Relaxed surfaces of GeTeGa2 (Pmn21)

Miller indices refer to the conventional cell with roughly a = 4.2 Å, b = 8.4 Å, c = 5.9 Å. A slab's termination, or an adsorbate's site, needn't be the most stable one. Unless it was free, the lattice is the bulk crystal's, which may come from another functional.

A (010) slab (8 Ga, 4 Ge and 4 Te atoms), relaxed in r2SCAN+rVV10:
16
Lattice="4.2008 0 0 0 5.9204 0 0 0 28.9825" pbc="T T F"
Te 0 5.762 6.97
Ga 2.1 1.28 7.737
Ge 2.1 3.067 9.329
Ga 0 4.3 9.386
Ga 2.1 1.321 11.106
Ge 0 0.081 11.181
Ga 0 4.624 13.157
Te 2.1 2.921 13.419
Te 0 5.882 15.564
Ga 2.1 1.663 15.825
Ge 2.1 3.041 17.802
Ga 0 4.281 17.877
Ga 2.1 1.34 19.597
Ge 0 0.107 19.653
Ga 0 4.24 21.246
Te 2.1 2.802 22.012
